Relaxed crystal structures

CoF2 (I-42d), relaxed in r2SCAN+U:
{"group": "I-42d", "cell": {"a": 5.973, "c": 8.43}, "sites": [["Co", "4a", 0, 0, 0], ["F", "8d", 0.0977, 0.25, 0.125]]}
